Relaxed structures: I4/mcm Pt3Ge(101) on P63/mmc Mg(0001)

1 cell of Pt3Ge(101) on 3 of Mg(0001), with [11-1] along [1-100]; the film is strained by −1.4% and −2.9% in the plane and +3.5% along its normal. The learned potential PET-MAD placed the film on the substrate, for up to three pairs of terminations. DFT then relaxed up to 6 Å on each side of the interface, with the rest of the substrate held and the rest of the film rigid, and the same atoms of each slab alone.

The interface (6 Ge, 15 Mg and 18 Pt atoms), relaxed in r2SCAN+rVV10:
39
Lattice="0 5.4417 0 -4.7126 -2.7208 0 0 0 38.4" pbc="T T F"
Mg -3.142 -1.814 6.904
Mg -1.571 0.907 6.904
Mg 0 3.628 6.904
Mg -4.711 -0.908 9.52
Mg -3.14 1.813 9.52
Mg -1.57 4.534 9.52
Mg -3.142 -1.814 12.117
Mg -1.571 0.907 12.117
Mg 0 3.628 12.117
Mg -4.691 -0.927 14.677
Mg -3.156 1.828 14.677
Mg -1.595 4.5 14.682
Mg -4.7 0.867 17.215
Mg -1.553 0.877 17.158
Mg -3.124 3.598 17.483
Pt -3.113 1.253 19.32
Pt -0.494 2.04 19.317
Pt -1.118 4.779 19.319
Ge -3.185 -1.833 20.12
Ge -4.632 0.974 21.522
Pt -2.543 -0.21 21.896
Pt -1.929 2.41 21.955
Pt -4.574 -2.115 22.224
Pt -1.027 4.073 24.014
Pt -3.647 -0.412 24.401
Ge -1.078 1.034 24.461
Pt -3.132 2.28 24.47
Ge -2.987 -1.654 26.541
Pt -0.912 2.541 26.485
Pt -0.449 -0.208 26.575
Pt -3.034 0.78 26.944
Pt -4.147 -1.287 28.683
Pt -2.029 2.403 28.992
Pt -1.489 -0.316 29.158
Ge -4.15 1.123 29.209
Pt -3.449 -0.139 31.243
Pt -3.933 2.616 31.21
Pt -1.328 3.475 31.419
Ge -1.336 1.067 31.478

The strained slab of I4/mcm Pt3Ge(101) alone (6 Ge and 18 Pt atoms), relaxed in r2SCAN+rVV10:
24
Lattice="0 5.4417 0 -4.7126 -2.7208 0 0 0 25.6" pbc="T T F"
Ge -2.687 3.696 6.769
Pt -2.72 1.285 6.852
Pt -0.085 2.155 7.028
Pt -0.591 4.915 6.98
Ge -4.537 0.944 9.019
Pt -2.475 -0.331 9.144
Pt -1.956 2.374 9.264
Pt -4.541 -2.082 9.552
Pt -0.967 3.993 11.324
Pt -3.556 -0.447 11.706
Ge -1.019 0.985 11.699
Pt -3.083 2.235 11.763
Pt -0.862 2.496 13.778
Ge -2.937 3.743 13.835
Pt -0.399 5.188 13.869
Pt -2.984 0.735 14.238
Pt -4.097 -1.332 15.976
Pt -1.979 2.359 16.285
Pt -1.439 -0.36 16.452
Ge -4.1 1.078 16.503
Pt -3.399 -0.184 18.537
Pt -3.883 2.571 18.504
Pt -1.278 3.43 18.713
Ge -1.286 1.022 18.772
